Relaxed structures from a DFT study of atomic H adsorbed on Ru(0001) precovered with 10.1 H per nm²

They can include metastable forms and reference structures, such as a clean host or a free molecule. Learned potentials proposed many of the starting structures, and made any amorphous part.

A slab (H17Ru100), relaxed in rev-vdW-DF2 with the first 50 atoms held:
117
Lattice="13.5531 0 0 -6.7765 11.7373 0 0 0 20" pbc="T T F"
Ru 0 1.565 6
Ru 2.711 1.565 6
Ru 5.421 1.565 6
Ru 8.132 1.565 6
Ru 10.842 1.565 6
Ru -1.355 3.912 6
Ru 1.355 3.912 6
Ru 4.066 3.912 6
Ru 6.777 3.912 6
Ru 9.487 3.912 6
Ru -2.711 6.26 6
Ru 0 6.26 6
Ru 2.711 6.26 6
Ru 5.421 6.26 6
Ru 8.132 6.26 6
Ru -4.066 8.607 6
Ru -1.355 8.607 6
Ru 1.355 8.607 6
Ru 4.066 8.607 6
Ru 6.776 8.607 6
Ru -5.421 10.955 6
Ru -2.711 10.955 6
Ru 0 10.955 6
Ru 2.711 10.955 6
Ru 5.421 10.955 6
Ru 1.355 0.782 8.138
Ru 4.066 0.782 8.138
Ru 6.777 0.782 8.138
Ru 9.487 0.782 8.138
Ru 12.198 0.782 8.138
Ru 0 3.13 8.138
Ru 2.711 3.13 8.138
Ru 5.421 3.13 8.138
Ru 8.132 3.13 8.138
Ru 10.843 3.13 8.138
Ru -1.355 5.477 8.138
Ru 1.355 5.477 8.138
Ru 4.066 5.477 8.138
Ru 6.777 5.477 8.138
Ru 9.487 5.477 8.138
Ru -2.711 7.825 8.138
Ru 0 7.825 8.138
Ru 2.711 7.825 8.138
Ru 5.421 7.825 8.138
Ru 8.132 7.825 8.138
Ru -4.066 10.172 8.138
Ru -1.355 10.172 8.138
Ru 1.355 10.172 8.138
Ru 4.066 10.172 8.138
Ru 6.777 10.172 8.138
Ru 8.14 6.255 10.248
Ru 0 1.561 10.26
Ru 2.712 1.565 10.258
Ru 5.427 1.562 10.26
Ru 8.134 1.567 10.258
Ru 10.841 1.566 10.273
Ru -1.352 3.908 10.263
Ru 1.358 3.917 10.263
Ru 4.066 3.904 10.268
Ru 6.769 3.917 10.252
Ru 9.488 3.913 10.263
Ru -2.711 6.261 10.263
Ru -0.001 6.257 10.262
Ru 2.712 6.259 10.261
Ru 5.424 6.257 10.26
Ru -4.069 8.61 10.253
Ru -1.354 8.605 10.27
Ru 1.357 8.609 10.264
Ru 4.066 8.605 10.273
Ru 6.779 8.608 10.261
Ru -5.415 10.957 10.271
Ru -2.708 10.954 10.256
Ru -0.004 10.956 10.267
Ru 2.714 10.954 10.261
Ru 5.423 10.955 10.266
Ru 6.806 0.79 12.343
Ru 8.119 3.117 12.333
Ru 9.501 5.47 12.347
Ru -2.717 7.838 12.339
Ru 1.355 0.812 12.365
Ru 4.066 0.787 12.389
Ru 9.451 0.78 12.364
Ru 12.213 0.795 12.39
Ru 0.015 3.123 12.367
Ru 2.682 3.115 12.366
Ru 5.463 3.127 12.362
Ru 10.825 3.164 12.364
Ru -1.381 5.484 12.362
Ru 1.355 5.488 12.363
Ru 4.077 5.492 12.389
Ru 6.795 5.476 12.357
Ru 0.012 7.814 12.366
Ru 2.685 7.814 12.365
Ru 5.423 7.826 12.356
Ru 8.142 7.81 12.359
Ru -4.039 10.133 12.361
Ru 6.783 10.146 12.39
Ru -1.357 10.169 12.366
Ru 1.352 10.177 12.363
Ru 4.053 10.179 12.392
H 0.005 0.009 13.418
H 2.732 0.005 13.405
H 5.413 0.012 13.414
H 10.827 0.004 13.415
H 4.069 2.331 13.409
H -1.347 2.365 13.417
H 9.44 2.375 13.422
H -0.007 4.696 13.404
H 2.704 4.702 13.41
H 5.46 4.693 13.428
H 8.155 6.249 13.441
H -1.384 7.034 13.419
H 4.064 7.019 13.43
H -5.394 9.354 13.435
H -0.002 9.392 13.417
H 2.691 9.403 13.425
H 5.435 9.384 13.43

A slab (H17Ru100), relaxed in rev-vdW-DF2 with the first 50 atoms held:
117
Lattice="13.5531 0 0 -6.7765 11.7373 0 0 0 20" pbc="T T F"
Ru 0 1.565 6
Ru 2.711 1.565 6
Ru 5.421 1.565 6
Ru 8.132 1.565 6
Ru 10.842 1.565 6
Ru -1.355 3.912 6
Ru 1.355 3.912 6
Ru 4.066 3.912 6
Ru 6.777 3.912 6
Ru 9.487 3.912 6
Ru -2.711 6.26 6
Ru 0 6.26 6
Ru 2.711 6.26 6
Ru 5.421 6.26 6
Ru 8.132 6.26 6
Ru -4.066 8.607 6
Ru -1.355 8.607 6
Ru 1.355 8.607 6
Ru 4.066 8.607 6
Ru 6.776 8.607 6
Ru -5.421 10.955 6
Ru -2.711 10.955 6
Ru 0 10.955 6
Ru 2.711 10.955 6
Ru 5.421 10.955 6
Ru 1.355 0.782 8.138
Ru 4.066 0.782 8.138
Ru 6.777 0.782 8.138
Ru 9.487 0.782 8.138
Ru 12.198 0.782 8.138
Ru 0 3.13 8.138
Ru 2.711 3.13 8.138
Ru 5.421 3.13 8.138
Ru 8.132 3.13 8.138
Ru 10.843 3.13 8.138
Ru -1.355 5.477 8.138
Ru 1.355 5.477 8.138
Ru 4.066 5.477 8.138
Ru 6.777 5.477 8.138
Ru 9.487 5.477 8.138
Ru -2.711 7.825 8.138
Ru 0 7.825 8.138
Ru 2.711 7.825 8.138
Ru 5.421 7.825 8.138
Ru 8.132 7.825 8.138
Ru -4.066 10.172 8.138
Ru -1.355 10.172 8.138
Ru 1.355 10.172 8.138
Ru 4.066 10.172 8.138
Ru 6.777 10.172 8.138
Ru -0.004 1.57 10.253
Ru 2.709 1.561 10.256
Ru 5.422 1.565 10.262
Ru 8.135 1.566 10.268
Ru 10.847 1.559 10.265
Ru -1.351 3.912 10.26
Ru 1.366 3.909 10.252
Ru 4.064 3.915 10.269
Ru 6.776 3.913 10.268
Ru 9.49 3.91 10.262
Ru -2.71 6.256 10.271
Ru -0.001 6.26 10.257
Ru 2.708 6.26 10.262
Ru 5.425 6.254 10.259
Ru 8.136 6.263 10.258
Ru -4.066 8.606 10.267
Ru -1.356 8.608 10.267
Ru 1.362 8.605 10.265
Ru 4.071 8.604 10.263
Ru 6.77 8.608 10.262
Ru -5.419 10.957 10.256
Ru -2.711 10.957 10.274
Ru 0.001 10.951 10.267
Ru 2.713 10.955 10.266
Ru 5.428 10.95 10.263
Ru 1.339 0.784 12.335
Ru 0.021 3.131 12.337
Ru 2.709 3.106 12.341
Ru 6.797 5.488 12.343
Ru 5.435 7.803 12.343
Ru 8.106 7.823 12.34
Ru 6.808 10.159 12.342
Ru 4.048 0.819 12.365
Ru 6.763 0.789 12.392
Ru 9.487 0.784 12.389
Ru 12.237 0.778 12.363
Ru 5.419 3.136 12.364
Ru 10.849 3.148 12.393
Ru 8.13 3.152 12.364
Ru -1.333 5.467 12.362
Ru 1.349 5.454 12.361
Ru 4.078 5.496 12.366
Ru 9.446 5.475 12.367
Ru -2.731 7.832 12.394
Ru 0.003 7.804 12.39
Ru 2.738 7.813 12.364
Ru -4.095 10.171 12.365
Ru -1.358 10.173 12.391
Ru 1.356 10.171 12.39
Ru 4.087 10.161 12.394
H 2.659 0.033 13.419
H 5.409 0.024 13.422
H 8.129 0.001 13.427
H -1.311 2.349 13.415
H 6.757 2.355 13.425
H 9.5 2.373 13.422
H 2.687 4.675 13.407
H 5.42 4.729 13.418
H 10.842 4.679 13.42
H -1.342 7.03 13.423
H 1.36 7.009 13.413
H 9.442 7.041 13.425
H -2.736 9.388 13.428
H 0.004 9.38 13.424
H 2.734 9.382 13.422
H 5.446 9.38 13.419
H 4.093 11.728 13.411

A slab (H16Ru100), relaxed in rev-vdW-DF2 with the first 50 atoms held:
116
Lattice="13.5531 0 0 -6.7765 11.7373 0 0 0 20" pbc="T T F"
Ru 0 1.565 6
Ru 2.711 1.565 6
Ru 5.421 1.565 6
Ru 8.132 1.565 6
Ru 10.842 1.565 6
Ru -1.355 3.912 6
Ru 1.355 3.912 6
Ru 4.066 3.912 6
Ru 6.777 3.912 6
Ru 9.487 3.912 6
Ru -2.711 6.26 6
Ru 0 6.26 6
Ru 2.711 6.26 6
Ru 5.421 6.26 6
Ru 8.132 6.26 6
Ru -4.066 8.607 6
Ru -1.355 8.607 6
Ru 1.355 8.607 6
Ru 4.066 8.607 6
Ru 6.776 8.607 6
Ru -5.421 10.955 6
Ru -2.711 10.955 6
Ru 0 10.955 6
Ru 2.711 10.955 6
Ru 5.421 10.955 6
Ru 1.355 0.782 8.138
Ru 4.066 0.782 8.138
Ru 6.777 0.782 8.138
Ru 9.487 0.782 8.138
Ru 12.198 0.782 8.138
Ru 0 3.13 8.138
Ru 2.711 3.13 8.138
Ru 5.421 3.13 8.138
Ru 8.132 3.13 8.138
Ru 10.843 3.13 8.138
Ru -1.355 5.477 8.138
Ru 1.355 5.477 8.138
Ru 4.066 5.477 8.138
Ru 6.777 5.477 8.138
Ru 9.487 5.477 8.138
Ru -2.711 7.825 8.138
Ru 0 7.825 8.138
Ru 2.711 7.825 8.138
Ru 5.421 7.825 8.138
Ru 8.132 7.825 8.138
Ru -4.066 10.172 8.138
Ru -1.355 10.172 8.138
Ru 1.355 10.172 8.138
Ru 4.066 10.172 8.138
Ru 6.777 10.172 8.138
Ru -0.001 1.564 10.266
Ru 2.716 1.565 10.271
Ru 5.426 1.56 10.262
Ru 8.125 1.567 10.262
Ru 10.843 1.565 10.267
Ru -1.356 3.916 10.275
Ru 1.355 3.907 10.261
Ru 4.07 3.912 10.26
Ru 6.784 3.909 10.262
Ru 9.489 3.914 10.256
Ru -2.711 6.256 10.257
Ru 0.002 6.259 10.265
Ru 2.715 6.262 10.263
Ru 5.423 6.253 10.271
Ru 8.127 6.264 10.255
Ru -4.056 8.604 10.253
Ru -1.357 8.608 10.27
Ru 1.353 8.607 10.268
Ru 4.069 8.606 10.261
Ru 6.781 8.607 10.263
Ru 0.004 10.95 10.259
Ru -5.423 10.956 10.26
Ru -2.713 10.955 10.265
Ru 2.715 10.957 10.258
Ru 5.421 10.951 10.271
Ru 6.79 0.762 12.344
Ru 9.462 0.78 12.341
Ru 8.163 3.117 12.343
Ru 9.471 5.479 12.336
Ru -2.711 7.801 12.342
Ru 8.153 7.825 12.338
Ru 1.375 10.184 12.342
Ru 1.361 0.759 12.393
Ru 4.092 0.768 12.366
Ru 12.178 0.791 12.394
Ru 0.015 3.14 12.391
Ru 5.425 3.129 12.393
Ru 10.814 3.128 12.365
Ru 2.713 3.158 12.367
Ru -1.372 5.516 12.368
Ru 1.369 5.47 12.365
Ru 4.039 5.464 12.367
Ru 6.818 5.474 12.365
Ru -0.005 7.828 12.367
Ru 2.709 7.826 12.363
Ru 5.431 7.843 12.394
Ru -4.072 10.149 12.362
Ru -1.342 10.193 12.366
Ru 4.026 10.171 12.366
Ru 6.796 10.163 12.364
H 10.796 -0.001 13.426
H 6.795 2.342 13.411
H 12.179 2.349 13.42
H 1.361 2.358 13.419
H 4.089 2.361 13.42
H 0.004 4.709 13.416
H 5.429 4.677 13.409
H 10.795 4.727 13.42
H 1.352 7.042 13.418
H 6.818 7.042 13.419
H 4.064 7.056 13.414
H -2.734 9.369 13.409
H 0.001 9.419 13.419
H 5.417 9.373 13.422
H -6.764 11.729 13.425
H -4.061 11.708 13.419
